Relaxed structures: amorphous SiO2/HfO2 with an oxide layer of 75% Bi and 25% Ge

Each slab has the added oxide between SiO2 below and HfO2 above. Learned potentials melted, quenched and relaxed it. DFT then relaxed only its middle, for up to 12 steps.

A slab (Bi6Ge2Hf24O109Si24), relaxed in r2SCAN:
165
Lattice="10.5 0 0 0 10.5 0 0 0 30" pbc="T T F"
O 3.003 5.303 5.482
O 2.218 7.992 5.515
O 0.328 6.162 5.715
O 0.389 10.054 5.752
O 3.007 0.001 6.045
O 3.948 2.685 6.036
Si 1.937 6.441 6.02
O 8.006 0.011 6.173
O 9.13 8.247 6.241
Si 4.059 4.326 6.328
O 5.602 4.932 6.262
Si 1.809 9.397 6.277
O 8.254 5.712 6.48
Si 9.46 9.825 6.536
Si 9.542 6.713 6.593
Si 3.913 1.186 6.754
O 5.473 0.71 6.91
Si 6.841 5.403 7.259
Si 6.946 0.243 7.416
O 2.064 6.485 7.645
O 3.537 4.511 7.809
O 1.465 8.93 7.84
O 9.767 10.467 8.026
O 6.519 6.773 8.083
O 10.076 6.903 8.12
O 3.166 1.264 8.2
O 7.048 4.171 8.315
O 6.835 9.361 8.286
O 7.665 1.368 8.367
Si 1.074 7.456 8.48
Si 9.141 1.09 9.042
Si 6.793 7.977 9.142
O 10.055 2.446 9.278
Si 3.244 4.122 9.357
O 1.64 3.876 9.572
Si 3.268 1.286 9.775
O 4.012 2.76 9.929
Si 7.338 4.227 9.969
O 1.354 7.543 10.015
O 8.113 7.836 10.101
O 8.821 4.823 10.176
O 5.572 8.311 10.169
Si 0.811 2.641 10.259
O 3.635 5.361 10.343
O 3.902 10.421 10.3
O 1.776 1.359 10.378
O 9.159 0.435 10.549
O 7.087 2.749 10.556
O 6.25 0.357 10.978
Si 5.148 9.654 11.002
O 6.402 5.126 11.076
Si 1.238 7.612 11.599
Si 6.554 1.764 11.715
O 0.161 2.923 11.704
Si 8.528 7.945 11.658
Bi 9.966 4.83 11.939
Si 3.147 5.273 11.896
O 10.115 7.598 11.899
O 2.809 3.694 12.136
O 1.751 6.128 12.072
Si 8.951 0.374 12.153
O 2.071 8.797 12.195
O 8.346 9.362 12.404
O 4.902 9.207 12.507
O 5.375 2.416 12.631
Si 6.922 5.416 12.596
O 7.675 6.884 12.566
O 7.835 1.429 12.678
O 8.128 4.323 12.934
O 4.114 5.834 13.032
O 10.26 0.555 13.082
Ge 3.67 2.512 13.118
O 2.991 0.939 13.182
Bi 3.261 9.409 13.786
O 6.246 5.23 14.111
Si 0.336 0.273 14.582
O 3.447 3.428 14.613
O 1.016 9.327 14.689
Hf 4.12 5.446 15.027
O 9.719 5.775 15.112
Bi 9.197 8.136 15.147
O 2.302 6.249 15.196
O 1.093 1.527 15.289
Bi 8.001 4.428 15.255
O 9.452 10.445 15.493
O 4.945 7.101 15.842
O 6.866 0.708 16.149
O 4.278 1.53 16.131
Hf 2.483 2.559 16.374
Hf 0.853 5.946 16.389
Bi 8.711 1.385 16.791
O 7.176 5.652 16.763
O 7.68 8.212 16.795
Si 5.705 1.613 16.857
O 0.961 3.985 16.929
O 3.676 4.367 16.887
O 10.299 7.7 16.921
O 6.445 3.054 17.093
Ge 6.181 7.194 17.059
Bi 3.765 9.69 17.848
O 2.304 1.273 18.011
O 5.368 0.822 18.301
O 9.085 4.793 18.334
O 5.394 8.326 18.3
O 8.992 0.041 18.446
O 5.549 5.933 18.434
O 1.811 6.059 18.366
Hf 9.068 8.5 18.529
Hf 7.13 4.448 18.683
Hf 3.75 4.792 18.862
Hf 0.394 4.426 19.045
O 7.625 2.627 19.5
O 10.467 2.569 19.52
O 5.168 3.535 19.504
O 2.946 8.803 19.506
O 2.343 3.546 19.554
O 0.116 8.201 19.634
O 7.593 7.976 19.651
Hf 1.928 1.586 19.977
Hf 5.672 1.697 20.126
Hf 5.865 7.138 20.114
Hf 1.77 7.287 20.103
Hf 9.032 1.278 20.171
O 3.781 6.137 20.427
O 3.799 0.876 20.523
O 7.002 5.523 20.468
O 0.364 0.416 20.622
O 0.496 5.623 20.593
O 7.21 0.432 20.65
O 2.034 1.748 22.232
O 5.532 1.748 22.228
O 9.033 1.75 22.229
O 2.035 6.995 22.215
O 5.538 6.999 22.215
O 9.041 6.996 22.213
O 2.038 4.466 22.415
O 5.536 4.469 22.407
O 9.037 4.468 22.413
O 2.036 9.721 22.419
O 5.535 9.722 22.423
O 9.038 9.722 22.417
Hf 0.286 0.337 22.711
Hf 3.785 0.338 22.715
Hf 7.287 0.338 22.712
Hf 0.288 5.583 22.695
Hf 3.787 5.585 22.694
Hf 7.287 5.586 22.693
Hf 2.037 3.001 23.814
Hf 5.536 3.004 23.809
Hf 9.035 3.002 23.811
Hf 2.036 8.244 23.803
Hf 5.537 8.246 23.805
Hf 9.038 8.245 23.801
O 0.282 1.703 24.186
O 3.788 1.706 24.189
O 7.284 1.708 24.184
O 0.287 4.146 24.229
O 3.788 4.15 24.229
O 7.283 4.152 24.227
O 0.286 6.947 24.171
O 3.79 6.953 24.166
O 7.289 6.953 24.166
O 0.286 9.39 24.233
O 3.783 9.393 24.238
O 7.289 9.394 24.233

A slab (Bi6Ge2Hf24O109Si24), relaxed in r2SCAN:
165
Lattice="10.5 0 0 0 10.5 0 0 0 29" pbc="T T F"
O 5.545 3.432 5.048
O 0.218 3.483 5.043
O 7.656 1.917 5.117
O 2.867 2.865 5.082
O 0.972 0.906 5.18
O 0.403 8.743 5.237
O 8.999 10.304 5.236
O 10.279 6.094 5.354
O 8.203 4.44 5.453
Si 1.363 2.436 5.57
Si 7.058 3.302 5.665
Si 9.795 4.607 5.804
O 2.228 7.192 5.766
Si 0.024 10.211 5.758
Si 4.264 2.882 5.928
Si 7.805 0.562 5.982
Si 0.621 7.326 5.977
O 6.435 10.212 5.977
O 4.045 9.175 6.227
O 4.459 1.349 6.456
Si 3.308 7.849 6.775
Si 5.028 10.358 6.76
O 4.31 6.599 7.065
O 1.403 2.57 7.192
O 6.815 3.069 7.236
O 4.238 3.925 7.185
O 10.083 4.404 7.415
O 0.079 10.281 7.396
O 8.265 0.832 7.527
O 2.075 5.135 7.597
O 0.199 7.421 7.561
Si 3.682 5.298 7.819
Si 1.043 3.939 7.991
O 2.537 8.238 8.164
O 5.268 10.115 8.339
Si 9.358 0.05 8.448
Si 1.131 7.779 8.844
O 8.652 9.152 8.843
Si 6.764 3.151 8.908
O 6.853 4.727 9.308
O 5.382 2.498 9.449
O 3.967 5.431 9.391
O 1.146 3.576 9.509
Bi 3.478 1.613 9.567
O 9.851 0.869 9.729
O 7.989 2.539 9.795
O 1.236 6.448 9.77
O 4.615 8.003 9.791
O 0.729 8.934 9.908
Si 5.202 9.502 9.863
O 7.81 6.982 9.992
Si 8.04 8.555 10.21
Si 4.344 6.575 10.487
O 6.669 9.364 10.526
Si 7.106 5.667 10.598
O 4.27 0.034 10.683
Si 9.062 1.831 10.814
Si 1.17 3.388 11.119
O 5.671 6.089 11.227
O 2.523 2.493 11.328
Si 1.586 6.335 11.364
O 9.072 8.744 11.427
O 10.228 2.779 11.464
Si 0.219 8.918 11.49
O 3.151 6.708 11.55
O 1.278 4.831 11.84
O 7.897 5.042 11.856
O 8.37 1.106 12.046
O 0.715 7.459 12.116
O 0.553 10.138 12.403
Bi 4.791 2.719 12.707
O 4.028 4.497 13.443
Si 7.508 4.785 13.45
O 6.777 3.34 13.58
Bi 9.097 0.039 13.785
O 6.433 5.917 13.955
O 3.252 9.731 14.178
Bi 5.006 8.692 14.331
O 8.813 4.788 14.372
O 4.718 1.828 14.496
Bi 9.577 7.052 14.506
O 7.278 0.699 14.676
Ge 4.882 5.335 14.721
O 0.182 1.062 15.002
O 4.053 6.883 14.989
O 0.572 5.834 15.184
O 0.637 8.491 15.41
Hf 6.419 2.3 15.452
Hf 1.888 10.125 15.51
Bi 10.282 3.167 15.694
O 5.385 4.292 16.051
O 8.586 7.653 16.243
Hf 1.797 6.848 16.383
O 5.647 8.961 16.363
O 8.405 2.435 16.461
O 2.754 5.069 16.487
O 2.847 8.614 16.64
O 2.717 0.859 16.823
O 5.729 1.16 16.954
Si 6.275 10.172 17.271
O 7.845 10.154 17.665
O 0.289 6.86 17.839
O 0.03 2.736 17.875
Hf 3.981 4.868 17.945
Hf 9.272 8.316 17.907
O 5.297 6.472 17.989
O 10.328 10.155 18.068
Hf 4.152 8.279 18.187
Hf 8.933 1.433 18.252
Hf 3.861 1.018 18.434
O 4.628 3.004 18.383
O 2.785 6.776 18.533
O 5.298 9.947 18.555
O 7.998 7.5 19.143
O 2.86 9.608 19.105
O 7.492 2.454 19.155
O 2.345 4.491 19.282
O 2.219 1.504 19.56
Hf 0.986 3.091 19.649
Hf 1.113 6.367 19.644
Hf 6.37 6.616 19.713
Hf 1.073 10.184 19.678
Ge 5.928 2.902 19.802
O 10.15 1.334 20.08
O 5.541 4.678 20.052
O 10.392 4.821 20.135
O 5.014 7.941 20.121
O 0.216 8.264 20.052
O 5.04 1.446 20.218
O 1.069 3.019 21.793
O 6.318 3.018 21.791
O 1.071 6.519 21.794
O 6.321 6.52 21.793
O 1.071 10.018 21.792
O 6.321 10.018 21.794
O 3.792 3.017 21.987
O 9.042 3.016 21.986
O 3.791 6.515 21.988
O 9.043 6.515 21.988
O 3.793 10.014 21.988
O 9.042 10.015 21.988
Hf 4.905 1.265 22.276
Hf 10.156 1.266 22.275
Hf 4.906 4.765 22.276
Hf 10.157 4.765 22.276
Hf 4.907 8.265 22.277
Hf 10.156 8.266 22.277
Hf 2.32 3.014 23.376
Hf 7.569 3.014 23.377
Hf 2.32 6.514 23.379
Hf 7.571 6.514 23.378
Hf 2.321 10.012 23.378
Hf 7.57 10.013 23.377
O 1.024 1.268 23.75
O 6.274 1.269 23.749
O 6.275 4.768 23.748
O 3.466 1.264 23.799
O 8.716 1.264 23.799
O 1.024 4.768 23.75
O 3.466 4.764 23.802
O 8.716 4.764 23.801
O 1.024 8.269 23.753
O 3.465 8.262 23.801
O 6.274 8.268 23.752
O 8.715 8.263 23.8

A slab (Bi6Ge2Hf24O109Si24), relaxed in r2SCAN:
165
Lattice="10.5 0 0 0 10.5 0 0 0 29" pbc="T T F"
O 1.528 5.65 5.007
O 10.086 7.745 5.106
O 4.692 8.739 5.147
O 2.357 2.89 5.208
O 7.409 8.107 5.194
O 2.846 0.21 5.255
O 0.362 1.265 5.282
O 3.949 4.829 5.631
O 2.122 8.178 5.626
Si 0.961 7.053 5.688
O 8.904 10.155 5.675
Si 1.901 1.433 5.77
Si 2.369 4.428 5.761
Si 8.849 8.543 5.827
O 8.444 2.309 5.907
O 6.804 4.389 5.92
Si 3.306 9.261 5.854
Si 5.981 8.136 5.958
Si 9.491 1.085 6.127
Si 5.364 5.053 6.401
O 5.612 6.641 6.441
Si 8.04 3.655 6.731
O 9.398 4.539 6.982
O 1.598 4.3 7.217
O 0.579 6.617 7.205
O 6.166 9.104 7.265
O 1.927 1.31 7.403
O 8.875 8.168 7.401
O 3.611 9.394 7.453
O 5.287 1.683 7.557
O 9.86 1.13 7.714
Si 0.256 5.11 7.72
O 5.057 4.369 7.832
O 7.438 3.297 8.208
Si 5.757 2.947 8.273
Si 4.966 9.235 8.344
Si 0.757 1.27 8.519
Si 8.952 8.119 8.963
O 5.026 7.852 9.243
O 0.134 5.146 9.324
O 0.711 2.579 9.469
O 8.181 6.777 9.454
O 5.097 10.367 9.512
O 0.785 0.085 9.636
O 10.441 8.046 9.62
O 8.182 9.386 9.615
O 2.616 7.997 9.931
O 5.627 2.967 10.04
O 2.982 2.924 10.643
Si 4.094 7.728 10.559
Si 1.192 7.977 10.638
Si 1.424 2.699 10.913
Si 0.231 5.331 10.912
Bi 7.678 3.449 10.956
Si 7.953 6.484 11.031
Si 5.191 10.333 11.124
Si 0.419 0.032 11.232
Si 4.474 2.754 11.232
O 6.81 5.376 11.193
Si 8.065 9.501 11.226
O 4.187 6.312 11.287
O 1.119 6.557 11.412
O 9.253 5.577 11.535
O 0.739 3.974 11.64
O 4.445 8.961 11.603
O 6.735 10.286 11.637
O 4.584 1.214 11.735
O 1.115 9.169 11.742
O 9.353 10.406 11.665
O 1.05 1.406 11.844
O 8.004 7.94 11.796
O 4.683 3.9 12.344
O 7.178 2.628 12.731
Si 4.499 5.527 12.696
O 5.68 6.223 13.539
O 3.152 5.604 13.623
O 8.303 4.621 14.463
Bi 10.486 5.126 14.501
Hf 7.229 2.801 14.69
O 1.238 7.52 15
Bi 3.268 7.116 15.142
Bi 7.021 6.126 15.308
O 5.651 1.734 15.394
O 8.758 1.862 15.36
Bi 3.893 3.501 15.644
O 0.643 3.564 15.643
O 5.927 4.3 15.579
Bi 0.324 1.453 15.667
O 6.72 9.475 15.847
O 9.63 9.734 15.773
O 3.127 0.136 16.001
O 9.627 6.137 16.16
O 2.872 5.453 16.332
Hf 5.053 0.05 16.371
Hf 0.06 8.02 16.526
Ge 8.152 9.808 16.765
O 4.173 8.831 17.532
O 7.482 5.674 17.6
O 8.626 8.26 17.573
O 1.161 1.418 17.707
O 3.856 3.49 17.687
O 1.101 9.171 17.758
O 7.923 0.625 17.863
O 0.834 6.698 18.014
O 4.566 0.933 18.062
Hf 9.6 5.244 18.121
Hf 2.685 10.414 18.073
O 4.666 6.096 18.255
O 8.811 3.479 18.442
Hf 2.637 5.129 18.442
O 0.8 4.187 18.506
Ge 6.183 5.282 18.691
O 6.16 3.637 19.22
Hf 7.972 1.98 19.378
Hf 4.593 7.963 19.355
O 6.317 8.901 19.407
Hf 1.052 2.447 19.502
Hf 4.496 2.397 19.483
Hf 1.085 8.036 19.589
Hf 8.114 8.035 19.619
O 2.844 9.085 19.705
O 2.672 1.179 19.846
O 9.398 6.283 19.81
O 2.848 3.709 19.874
O 2.671 6.524 19.925
O 9.83 8.937 19.938
O 9.816 1.427 20.004
O 6.437 6.426 20.008
O 6.186 1.286 20.069
O 0.996 2.361 21.633
O 4.497 2.36 21.635
O 7.999 2.363 21.634
O 0.999 7.61 21.632
O 4.498 7.61 21.63
O 7.998 7.612 21.632
O 1.002 5.084 21.829
O 4.5 5.083 21.829
O 8 5.085 21.828
O 1.004 10.335 21.83
O 4.5 10.334 21.83
O 8 10.336 21.829
Hf 2.753 0.949 22.12
Hf 6.25 0.949 22.119
Hf 9.752 0.949 22.117
Hf 2.751 6.198 22.117
Hf 6.25 6.199 22.116
Hf 9.751 6.199 22.115
Hf 1.001 3.612 23.218
Hf 4.5 3.613 23.219
Hf 8.001 3.613 23.218
Hf 1.002 8.862 23.217
Hf 4.5 8.861 23.217
Hf 7.999 8.863 23.216
O 2.748 2.321 23.589
O 6.25 2.32 23.589
O 9.751 2.317 23.59
O 2.751 4.762 23.646
O 6.251 4.761 23.644
O 9.751 4.758 23.64
O 2.752 7.57 23.586
O 6.249 7.569 23.587
O 9.749 7.567 23.587
O 2.751 10.011 23.648
O 6.25 10.01 23.645
O 9.751 10.007 23.64

A slab (Bi6Ge2Hf24O109Si24), relaxed in r2SCAN:
165
Lattice="10.5 0 0 0 10.5 0 0 0 30" pbc="T T F"
O 2.196 9.582 5.498
O 3.457 1.497 5.637
O 4.907 9.695 5.657
O 2.229 6.995 5.783
O 3.56 4.339 5.88
O 10.252 8.343 6.013
Si 3.481 10.419 6.068
Si 1.383 8.343 6.217
O 7.583 8.795 6.268
Si 2.72 5.62 6.547
Si 3.714 2.834 6.567
Si 6.082 9.27 6.733
O 10.402 2.577 6.778
O 9.355 0.16 6.853
O 1.267 4.969 6.868
Si 9.071 9.065 6.924
O 5.261 2.635 7.088
O 6.335 0.138 7.548
Si 0.986 3.529 7.542
Si 9.438 1.567 7.634
O 5.471 8.047 7.597
O 2.467 2.821 7.664
O 3.37 10.364 7.709
O 7.912 2.169 7.787
O 3.667 6.087 7.793
O 1.453 8.596 7.823
Si 6.341 1.71 7.904
O 9.073 8.654 8.513
Si 4.519 7.212 8.606
Si 2.511 9.425 8.727
O 0.241 3.894 8.915
O 10.253 1.353 9.028
O 9.43 6.233 9.254
O 3.45 8.221 9.317
O 5.937 1.889 9.479
O 5.332 6.398 9.729
Si 8.985 7.695 9.773
Si 0.008 5.147 9.896
O 1.709 10.217 9.862
O 7.412 7.858 10.229
Si 0.576 0.838 10.312
O 1.489 5.629 10.304
Si 6.431 6.723 10.843
Si 5.116 2.178 10.853
O 4.397 3.607 10.932
O 4.165 0.895 11.133
O 1.455 1.925 11.124
O 9.855 8.091 11.059
O 9.771 4.509 11.198
O 7.33 5.482 11.228
O 10.124 0.108 11.4
Bi 2.527 4.391 11.713
O 6.272 1.885 12.079
Bi 6.23 9.774 12.121
Si 8.571 4.989 12.156
O 5.746 7.412 12.168
Si 9.717 9.244 12.224
O 3.408 6.195 12.256
O 3.799 9.005 12.347
Bi 2.607 0.592 12.505
Si 4.136 7.494 12.75
O 8.215 9.408 12.779
O 7.942 3.722 12.871
O 9.113 6.021 13.252
Si 6.917 2.648 13.375
O 0.258 8.864 13.413
O 3.315 2.301 13.668
O 5.716 3.279 14.243
O 5.802 9.846 14.196
O 7.865 1.696 14.295
O 10.381 0.873 14.428
O 4.216 7.435 14.396
O 9.935 3.465 14.741
Si 4.272 2.837 14.832
Si 9.367 1.995 15.006
Bi 9.545 5.458 15.219
Ge 4.758 8.848 15.229
Bi 0.368 9.592 15.396
O 7.468 5.521 15.543
O 3.562 4.127 15.566
O 3.357 9.842 15.715
O 4.623 1.677 15.957
O 9.042 8.89 16.231
Bi 7.422 10.287 16.213
O 9.059 1.538 16.54
Si 3.528 0.675 16.657
O 5.728 8.853 16.679
O 2.121 1.4 16.825
O 4.973 6.524 16.803
Ge 4.211 4.994 16.933
Si 7.229 4.874 17.001
O 5.772 4.078 17.23
O 8.534 3.975 17.258
O 4.15 0.434 18.155
O 7.066 0.797 18.246
O 2.997 5.49 18.158
O 7.338 6.057 18.195
Hf 5.575 7.54 18.439
O 0.12 0.942 18.547
Hf 8.985 2.273 18.507
O 0.262 3.442 18.518
O 0.163 6.183 18.49
O 3.688 3.093 18.616
O 3.627 8.302 18.607
O 7.349 8.617 18.6
O 0.273 8.658 18.619
Hf 1.775 2.134 18.706
Hf 5.472 2.109 18.905
Hf 9.05 7.461 18.881
Hf 1.87 7.298 18.977
O 7.176 3.122 19.123
O 5.328 5.902 19.768
Hf 3.745 9.873 20.014
Hf 0.174 10.128 20.047
Hf 7.211 10.1 20.043
O 2.101 0.648 20.056
Hf 3.607 4.652 20.057
Hf 0.147 4.776 20.059
Hf 7.15 4.816 20.134
O 8.849 0.742 20.178
O 5.424 0.723 20.331
O 8.845 6.032 20.28
O 1.964 5.977 20.425
O 5.472 8.669 20.412
O 1.898 3.428 20.5
O 9.068 3.517 20.522
O 1.966 8.677 20.534
O 9.005 8.709 20.512
O 5.307 3.477 20.579
O 0.191 4.607 22.189
O 3.69 4.605 22.191
O 7.193 4.607 22.19
O 0.191 9.855 22.172
O 3.688 9.854 22.171
O 7.19 9.854 22.173
O 0.193 2.084 22.38
O 3.695 2.081 22.38
O 7.194 2.083 22.381
O 0.191 7.328 22.372
O 3.693 7.329 22.374
O 7.192 7.328 22.373
Hf 1.944 3.198 22.676
Hf 5.444 3.197 22.677
Hf 8.943 3.199 22.676
Hf 1.942 8.446 22.656
Hf 5.443 8.445 22.656
Hf 8.943 8.444 22.656
Hf 0.193 0.609 23.759
Hf 3.693 0.607 23.759
Hf 7.194 0.609 23.76
Hf 0.192 5.865 23.769
Hf 3.692 5.866 23.77
Hf 7.192 5.865 23.77
O 1.94 4.573 24.145
O 5.442 4.574 24.144
O 8.941 4.573 24.145
O 1.944 9.82 24.124
O 5.441 9.82 24.123
O 8.945 9.818 24.124
O 1.944 1.759 24.195
O 5.445 1.758 24.198
O 8.943 1.758 24.198
O 1.941 7.015 24.189
O 5.442 7.016 24.191
O 8.942 7.014 24.191

A slab (Bi6Ge2Hf24O109Si24), relaxed in r2SCAN:
165
Lattice="10.5 0 0 0 10.5 0 0 0 30" pbc="T T F"
O 2.8 1.732 5.43
O 3.78 4.45 5.524
O 2.109 9.531 5.663
O 5.702 6.305 5.778
O 2.849 6.98 5.855
Si 3.501 2.99 6.213
Si 4.111 5.93 6.174
O 8.087 7.658 6.249
Si 2.239 0.499 6.361
Si 1.842 8.138 6.504
O 0.204 7.961 6.561
O 4.866 2.257 6.703
O 8.111 5.045 6.651
Si 7.133 6.383 6.651
O 0.777 1.049 6.788
O 9.102 10.183 6.766
Si 9.228 8.556 7.018
O 8.94 2.442 7.076
Si 9.775 1.052 7.375
O 2.535 3.349 7.477
O 3.264 0.193 7.642
Si 8.142 3.76 7.676
O 4.159 5.885 7.798
O 6.579 3.515 7.954
O 2.259 8.384 8.073
Si 5.511 2.351 8.177
O 6.653 6.576 8.193
O 4.837 8.443 8.207
Si 3.508 9.333 8.536
Si 5.133 6.892 8.641
O 8.918 8.432 8.609
O 6.283 1.079 8.823
O 9.939 0.973 8.995
Si 2.794 3.078 9.046
O 4.367 2.756 9.246
O 8.663 4.085 9.187
O 1.843 1.878 9.643
O 2.538 4.523 9.814
O 3.716 9.875 10.041
Si 0.665 0.813 10.093
O 4.495 6.616 10.088
Si 8.518 8.626 10.147
Si 6.991 0.879 10.289
O 1.116 9.727 10.273
O 8.082 10.188 10.37
Si 7.919 3.838 10.618
Si 3.128 5.82 10.625
O 7.162 7.859 10.644
O 1.97 7.019 10.66
O 7.702 2.236 10.783
O 6.463 4.542 10.876
O 9.816 8.029 10.932
Si 0.942 8.279 11.105
O 5.779 0.575 11.321
O 0.113 1.238 11.544
Si 4.42 10.19 11.462
O 9.008 4.391 11.657
O 3.92 5.144 11.921
O 4.941 8.77 12.044
Si 6.378 8.01 12.076
Si 5.544 5.022 12.164
O 3.429 0.495 12.44
O 6.09 6.516 12.598
O 1.174 8.372 12.699
O 0.909 5.235 12.781
Si 9.996 4.432 12.924
Si 10.455 1.348 13.144
O 7.36 8.743 13.122
O 10.199 2.919 13.432
O 5.962 4.166 13.469
O 9.274 0.468 13.791
O 1.262 0.762 13.938
Si 2.924 0.802 13.978
O 9.264 5.458 13.996
Bi 0.623 6.848 14.121
Bi 7.315 10.461 14.277
O 3.278 2.296 14.502
Bi 7.165 5.389 14.793
O 3.512 10.116 14.902
O 8.209 9.182 15.719
O 7.918 3.744 15.782
O 0.605 3.205 15.975
O 1.903 5.768 16.105
Bi 2.583 3.471 16.155
Bi 0.278 10.269 16.374
O 5.719 9.707 16.544
O 6.219 6.909 16.597
O 1.922 8.427 16.693
O 9.917 7.032 16.824
Ge 6.97 8.495 16.752
Hf 3.681 9.479 16.828
O 2.199 0.69 16.938
Hf 9.381 3.338 16.969
O 9.544 1.321 17.138
Ge 1.164 6.913 17.22
O 10.124 4.688 18.336
O 4.278 7.995 18.256
O 7.634 8.082 18.355
O 7.995 2.758 18.54
O 4.378 5.111 18.477
O 7.493 5.445 18.692
Hf 5.688 6.538 18.696
O 0.429 10.137 18.684
O 3.895 10.392 18.652
Bi 5.859 1.349 18.784
Hf 9.193 6.579 18.75
O 7.668 0.131 18.871
Hf 2.193 1.064 18.968
O 0.802 7.05 18.95
O 0.689 2.384 19.129
O 3.491 2.526 19.115
Hf 9.347 1.269 19.279
Hf 7.573 4.015 20.199
Hf 0.363 4.08 20.219
Hf 4.123 4.116 20.164
Hf 4.126 8.994 20.193
Hf 7.57 9.165 20.249
O 5.896 2.84 20.272
O 5.877 7.926 20.294
O 9.285 7.971 20.256
Hf 0.702 8.826 20.311
O 5.75 0 20.609
O 2.234 4.802 20.614
O 2.474 8.018 20.564
O 2.189 0.054 20.689
O 9.247 2.785 20.673
O 5.804 5.322 20.673
O 9.299 5.374 20.657
O 9.322 10.438 20.782
O 4.041 4.099 22.348
O 0.54 9.349 22.348
O 4.042 9.347 22.349
O 7.541 9.348 22.349
O 0.541 4.1 22.352
O 7.541 4.098 22.35
O 0.541 1.376 22.545
O 4.042 1.375 22.544
O 7.542 1.376 22.546
O 0.543 6.627 22.542
O 4.042 6.626 22.546
O 7.543 6.625 22.546
Hf 2.29 0.263 22.831
Hf 5.792 0.262 22.833
Hf 9.29 0.264 22.833
Hf 2.291 5.513 22.834
Hf 5.791 5.513 22.834
Hf 9.292 5.513 22.833
Hf 0.542 2.849 23.934
Hf 4.042 2.849 23.932
Hf 7.541 2.85 23.934
Hf 0.542 8.098 23.931
Hf 4.042 8.099 23.933
Hf 7.543 8.098 23.933
O 2.294 4.143 24.306
O 5.787 4.144 24.306
O 9.288 4.145 24.308
O 2.29 9.393 24.304
O 5.791 9.393 24.306
O 9.29 9.393 24.306
O 2.29 1.702 24.356
O 5.791 1.703 24.358
O 9.292 1.704 24.358
O 2.29 6.953 24.358
O 5.792 6.953 24.358
O 9.294 6.952 24.358
